Relaxed structures: Zn0.25Cd0.75Se/MgSe0.25Te0.75 on GaSb(001)

Each layer is strained to the substrate's lattice, and an alloy is one quasirandom cell.

A superlattice of the two layers (Cd17Mg24Se30Te18Zn7), relaxed in r2SCAN:
96
Lattice="8.6394 0 0 0 8.6394 0 0 0 37.2153" pbc="T T T"
Cd 0.081 4.249 0.593
Zn 0.074 0.045 0.688
Cd 4.23 4.333 0.704
Cd 4.269 8.622 0.753
Se 6.619 8.637 2.028
Se 6.503 4.329 2.068
Se 2.041 0.004 2.237
Se 2.123 4.319 2.308
Zn 2.14 2.151 3.57
Cd 6.498 2.153 3.553
Zn 2.11 6.49 3.582
Cd 6.516 6.492 3.588
Se 4.208 2.154 4.924
Se 4.191 6.483 4.947
Se 0.113 2.166 4.968
Se 0.122 6.478 5.031
Cd 0.07 0.031 6.524
Cd 4.252 0.013 6.491
Cd 0.061 4.294 6.536
Cd 4.246 4.302 6.503
Se 6.475 0.003 7.951
Se 6.476 4.32 7.984
Se 2.171 0.122 8.133
Se 2.155 4.204 8.161
Cd 6.515 2.144 9.523
Cd 2.147 6.495 9.527
Cd 6.519 6.499 9.513
Zn 2.156 2.15 9.553
Se 4.219 2.169 10.905
Se 0.128 2.06 10.997
Se 4.331 6.473 11.005
Se 0.017 6.588 11.098
Zn 0.079 0.029 12.449
Cd 4.258 0.031 12.469
Cd 0.057 4.296 12.475
Cd 4.26 4.291 12.493
Se 6.603 0.033 13.755
Se 6.482 4.313 13.932
Se 2.054 0.009 13.973
Se 2.155 4.324 14.105
Zn 2.136 2.132 15.33
Zn 2.149 6.52 15.341
Cd 6.494 6.557 15.344
Cd 6.502 2.105 15.388
Se 4.181 2.108 16.733
Se 4.194 6.543 16.747
Se 0.139 2.127 16.784
Se 0.129 6.525 16.764
Mg 0.058 4.331 18.107
Mg 4.251 4.313 18.082
Mg 0.152 0 18.245
Mg 4.156 0.021 18.257
Te 6.474 4.295 19.732
Te 6.484 0.02 19.766
Se 2.142 0.027 19.874
Te 2.156 4.308 19.866
Mg 6.472 6.468 21.429
Mg 2.151 6.597 21.398
Mg 2.048 2.057 21.472
Mg 6.591 2.165 21.505
Se 0.007 2.145 23.072
Te 4.312 2.149 23.065
Te 0 6.487 23.131
Te 4.304 6.488 23.127
Mg 8.626 0.134 24.696
Mg 0.002 4.177 24.678
Mg 4.324 0.027 24.809
Mg 4.314 4.289 24.796
Te 2.126 0.072 26.454
Te 6.505 0.068 26.47
Te 2.126 4.246 26.453
Te 6.508 4.239 26.467
Mg 2.151 6.477 28.044
Mg 6.483 6.48 28.065
Mg 6.47 2.142 28.302
Mg 2.16 2.16 28.274
Se 0.01 2.133 29.729
Se 4.301 2.141 29.752
Te 0.009 6.496 29.758
Te 4.306 6.491 29.774
Mg 0.097 0.121 31.345
Mg 4.324 4.184 31.321
Mg 8.635 4.19 31.263
Mg 4.216 0.131 31.38
Se 2.137 0.074 32.921
Te 6.497 0.062 32.959
Te 2.128 4.244 32.994
Te 6.513 4.234 33.02
Mg 2.137 6.617 34.418
Mg 2.018 2.011 34.64
Mg 6.52 6.492 34.593
Mg 6.644 2.113 34.808
Te 4.279 2.138 36.21
Te 4.271 6.497 36.157
Se 0.07 2.008 36.344
Te 0.071 6.598 36.268
